Relaxed structures: Fm-3m Li3Sb(110) on I4/mmm Ca4Sb2O(001)

3 cells of Li3Sb(110) on 4 of Ca4Sb2O(001), with [001] along [1-10]; the film is strained by +1.4% and −4.4% in the plane and −1.1% along its normal. The learned potential PET-MAD placed the film on the substrate, for up to three pairs of terminations. DFT then relaxed up to 6 Å on each side of the interface, with the rest of the substrate held and the rest of the film rigid, and the same atoms of each slab alone.

The interface (48 Ca, 90 Li, 12 O and 54 Sb atoms), relaxed in r2SCAN+rVV10:
204
Lattice="4.679 4.679 0 -9.358 9.358 0 0 0 60.48" pbc="T T F"
Ca 0 0 7.799
Ca -4.679 4.679 7.799
Ca 0 4.679 7.799
Ca -4.679 9.357 7.799
Sb 2.336 2.341 8.034
Sb -2.343 7.02 8.034
Sb 2.336 7.02 8.034
Sb -2.343 11.699 8.034
Ca 0.001 2.338 10.325
Ca -2.341 4.676 10.324
O 0 4.677 10.267
Ca 2.338 4.676 10.324
O 4.679 4.677 10.267
Ca -4.678 7.017 10.325
Ca 0.001 7.017 10.325
Ca -7.02 9.355 10.324
O -4.679 9.356 10.267
Ca -2.341 9.355 10.324
O 0 9.356 10.267
Ca -4.678 11.696 10.325
Sb -2.339 2.34 12.592
Sb 2.339 2.339 12.592
Sb -7.018 7.018 12.592
Sb -2.339 7.019 12.592
Ca 0 0 13.014
Ca -4.679 4.679 13.014
Ca 0 4.679 13.014
Ca -4.679 9.358 13.014
Ca -2.339 2.34 15.768
Ca 2.339 2.339 15.768
Ca -7.019 7.019 15.768
Ca -2.339 7.019 15.768
Sb 0 0 16.19
Sb -4.679 4.679 16.19
Sb 0 4.679 16.19
Sb -4.679 9.358 16.19
O -2.339 2.34 18.454
Ca 0 2.339 18.454
O 2.339 2.339 18.454
Ca -2.339 4.679 18.454
Ca 2.339 4.679 18.454
O -7.018 7.018 18.454
Ca -4.679 7.019 18.454
O -2.339 7.019 18.454
Ca 0 7.019 18.454
Ca -7.019 9.358 18.454
Ca -2.34 9.358 18.454
Ca -4.679 11.697 18.454
Sb 0 0 20.718
Sb -4.679 4.679 20.718
Sb 0 4.679 20.718
Sb -4.679 9.358 20.718
Ca -2.339 2.34 21.14
Ca 2.339 2.339 21.14
Ca -7.018 7.018 21.14
Ca -2.339 7.019 21.14
Ca 0 0 23.894
Ca -4.679 4.679 23.894
Ca 0 4.679 23.894
Ca -4.679 9.358 23.894
Sb -2.339 2.34 24.316
Sb 2.339 2.339 24.316
Sb -7.018 7.018 24.316
Sb -2.339 7.019 24.316
Ca -2.328 9.346 26.541
O -0.019 9.348 26.547
Ca -4.684 11.707 26.534
Ca -0.017 2.352 26.593
Ca -2.332 4.681 26.583
O 0.028 4.701 26.573
Ca 2.341 4.699 26.573
O 4.665 4.666 26.604
Ca -4.657 7.006 26.562
Ca 0.012 7.024 26.586
Ca -7.028 9.368 26.559
O -4.662 9.374 26.64
Sb -6.967 7.066 28.727
Sb 2.283 2.282 28.825
Sb -2.29 2.446 28.869
Sb -2.386 6.938 28.89
Ca -4.63 9.444 29.101
Ca 0.123 4.727 29.209
Ca -0.135 9.353 29.201
Ca -4.699 13.902 29.212
Li -2.202 11.365 31.383
Li 2.209 2.986 31.54
Li -1.25 6.415 31.726
Li -3.369 3.394 31.846
Sb 1.345 5.451 32.294
Sb -1.338 9.016 32.278
Sb -4.601 12.032 32.267
Li 4.025 5.266 32.413
Li -4.081 6.349 32.503
Li -4.03 9.375 32.465
Li -7.106 9.456 32.526
Li -0.553 3.526 32.604
Li -0.02 7.224 34.217
Li 2.832 3.888 34.304
Li -2.741 10.731 34.251
Sb 0.8 1.806 34.43
Sb -2.326 4.925 34.35
Sb -5.426 8.065 34.434
Li -2.008 2.112 34.48
Li -2.657 7.749 34.476
Li -5.715 10.775 34.525
Li -4.989 5.262 34.641
Li -8.301 8.473 34.611
Li 0.354 4.577 34.677
Li -0.372 0.641 36.787
Li 1.967 2.98 36.787
Li -0.762 3.37 36.787
Li -3.492 3.76 36.787
Sb 1.577 5.71 36.787
Li -1.152 6.099 36.787
Li -3.882 6.489 36.787
Li -6.611 6.879 36.787
Sb -1.542 8.829 36.787
Li -4.272 9.219 36.787
Li -7.001 9.609 36.787
Sb -4.662 11.948 36.787
Sb 0.797 1.81 39.069
Li -1.932 2.2 39.069
Li 3.137 4.15 39.069
Li 0.407 4.54 39.069
Sb -2.322 4.93 39.069
Li -5.051 5.32 39.069
Li 0.017 7.269 39.069
Li -2.712 7.659 39.069
Sb -5.441 8.049 39.069
Li -8.171 8.439 39.069
Li -3.102 10.389 39.069
Li -5.831 10.778 39.069
Li -0.372 0.641 41.35
Li 1.967 2.98 41.35
Li -0.762 3.37 41.35
Li -3.492 3.76 41.35
Sb 1.577 5.71 41.35
Li -1.152 6.099 41.35
Li -3.882 6.489 41.35
Li -6.611 6.879 41.35
Sb -1.542 8.829 41.35
Li -4.272 9.219 41.35
Li -7.001 9.609 41.35
Sb -4.662 11.948 41.35
Sb 0.797 1.81 43.632
Li -1.932 2.2 43.632
Li 3.137 4.15 43.632
Li 0.407 4.54 43.632
Sb -2.322 4.93 43.632
Li -5.051 5.32 43.632
Li 0.017 7.269 43.632
Li -2.712 7.659 43.632
Sb -5.441 8.049 43.632
Li -8.171 8.439 43.632
Li -3.102 10.389 43.632
Li -5.831 10.778 43.632
Li -0.372 0.641 45.914
Li 1.967 2.98 45.914
Li -0.762 3.37 45.914
Li -3.492 3.76 45.914
Sb 1.577 5.71 45.914
Li -1.152 6.099 45.914
Li -3.882 6.489 45.914
Li -6.611 6.879 45.914
Sb -1.542 8.829 45.914
Li -4.272 9.219 45.914
Li -7.001 9.609 45.914
Sb -4.662 11.948 45.914
Sb 0.797 1.81 48.196
Li -1.932 2.2 48.196
Li 3.137 4.15 48.196
Li 0.407 4.54 48.196
Sb -2.322 4.93 48.196
Li -5.051 5.32 48.196
Li 0.017 7.269 48.196
Li -2.712 7.659 48.196
Sb -5.441 8.049 48.196
Li -8.171 8.439 48.196
Li -3.102 10.389 48.196
Li -5.831 10.778 48.196
Li -0.325 0.686 50.437
Li 1.921 2.935 50.439
Li -3.444 3.805 50.437
Li -1.199 6.054 50.439
Li -6.564 6.925 50.437
Li -4.318 9.174 50.439
Li -0.758 3.372 50.479
Sb 1.576 5.71 50.548
Li -3.878 6.491 50.479
Sb -1.544 8.829 50.548
Li -6.997 9.611 50.479
Sb -4.663 11.949 50.548
Li 3.136 4.149 52.41
Li 0.017 7.268 52.41
Li -3.103 10.387 52.41
Sb 0.797 1.812 52.704
Sb -2.322 4.931 52.704
Sb -5.441 8.051 52.704
Li -1.784 2.349 52.791
Li 0.259 4.394 52.804
Li -4.903 5.468 52.791
Li -2.861 7.513 52.804
Li -8.023 8.588 52.791
Li -5.98 10.633 52.804

The strained slab of Fm-3m Li3Sb(110) alone (90 Li and 30 Sb atoms), relaxed in r2SCAN+rVV10:
120
Lattice="4.679 4.679 0 -9.358 9.358 0 0 0 34.56" pbc="T T F"
Li -0.505 0.507 6.966
Li 2.131 3.141 6.983
Li -3.624 3.626 6.966
Li -0.988 6.26 6.983
Li -6.743 6.746 6.966
Li -4.108 9.38 6.983
Sb 1.594 5.724 7.068
Sb -1.525 8.843 7.068
Sb -4.645 11.963 7.068
Li -0.747 3.381 7.362
Li -3.866 6.5 7.362
Li -6.986 9.62 7.362
Sb 0.812 1.823 9.224
Sb -2.308 4.943 9.224
Sb -5.427 8.062 9.224
Li -1.962 2.168 9.333
Li 3.161 4.167 9.294
Li 0.472 4.598 9.335
Li -5.081 5.287 9.333
Li 0.041 7.287 9.294
Li -2.648 7.718 9.335
Li -8.201 8.407 9.333
Li -3.078 10.406 9.294
Li -5.767 10.837 9.335
Li -0.357 0.655 11.576
Li 1.983 2.994 11.576
Li -0.747 3.384 11.576
Li -3.476 3.774 11.576
Sb 1.593 5.724 11.576
Li -1.136 6.114 11.576
Li -3.866 6.503 11.576
Li -6.595 6.893 11.576
Sb -1.526 8.843 11.576
Li -4.256 9.233 11.576
Li -6.985 9.623 11.576
Sb -4.646 11.962 11.576
Sb 0.813 1.824 13.858
Li -1.916 2.214 13.858
Li 3.152 4.164 13.858
Li 0.423 4.554 13.858
Sb -2.306 4.944 13.858
Li -5.036 5.334 13.858
Li 0.033 7.283 13.858
Li -2.696 7.673 13.858
Sb -5.426 8.063 13.858
Li -8.155 8.453 13.858
Li -3.086 10.402 13.858
Li -5.815 10.793 13.858
Li -0.357 0.655 16.14
Li 1.983 2.994 16.14
Li -0.747 3.384 16.14
Li -3.476 3.774 16.14
Sb 1.593 5.724 16.14
Li -1.136 6.114 16.14
Li -3.866 6.503 16.14
Li -6.595 6.893 16.14
Sb -1.526 8.843 16.14
Li -4.256 9.233 16.14
Li -6.985 9.623 16.14
Sb -4.646 11.962 16.14
Sb 0.813 1.824 18.422
Li -1.916 2.214 18.422
Li 3.152 4.164 18.422
Li 0.423 4.554 18.422
Sb -2.306 4.944 18.422
Li -5.036 5.334 18.422
Li 0.033 7.283 18.422
Li -2.696 7.673 18.422
Sb -5.426 8.063 18.422
Li -8.155 8.453 18.422
Li -3.086 10.402 18.422
Li -5.815 10.793 18.422
Li -0.357 0.655 20.703
Li 1.983 2.994 20.703
Li -0.747 3.384 20.703
Li -3.476 3.774 20.703
Sb 1.593 5.724 20.703
Li -1.136 6.114 20.703
Li -3.866 6.503 20.703
Li -6.595 6.893 20.703
Sb -1.526 8.843 20.703
Li -4.256 9.233 20.703
Li -6.985 9.623 20.703
Sb -4.646 11.962 20.703
Sb 0.813 1.824 22.985
Li -1.916 2.214 22.985
Li 3.152 4.164 22.985
Li 0.423 4.554 22.985
Sb -2.306 4.944 22.985
Li -5.036 5.334 22.985
Li 0.033 7.283 22.985
Li -2.696 7.673 22.985
Sb -5.426 8.063 22.985
Li -8.155 8.453 22.985
Li -3.086 10.402 22.985
Li -5.815 10.793 22.985
Li -0.309 0.7 25.226
Li 1.937 2.949 25.229
Li -3.429 3.819 25.226
Li -1.183 6.069 25.229
Li -6.548 6.939 25.226
Li -4.302 9.188 25.229
Li -0.743 3.386 25.268
Sb 1.591 5.724 25.338
Li -3.862 6.505 25.268
Sb -1.528 8.843 25.338
Li -6.981 9.624 25.268
Sb -4.647 11.963 25.338
Li 3.152 4.162 27.199
Li 0.032 7.282 27.199
Li -3.087 10.401 27.199
Sb 0.813 1.826 27.493
Sb -2.306 4.946 27.493
Sb -5.426 8.065 27.493
Li -1.768 2.363 27.581
Li 0.275 4.408 27.594
Li -4.888 5.482 27.581
Li -2.845 7.527 27.594
Li -8.007 8.602 27.581
Li -5.964 10.646 27.594
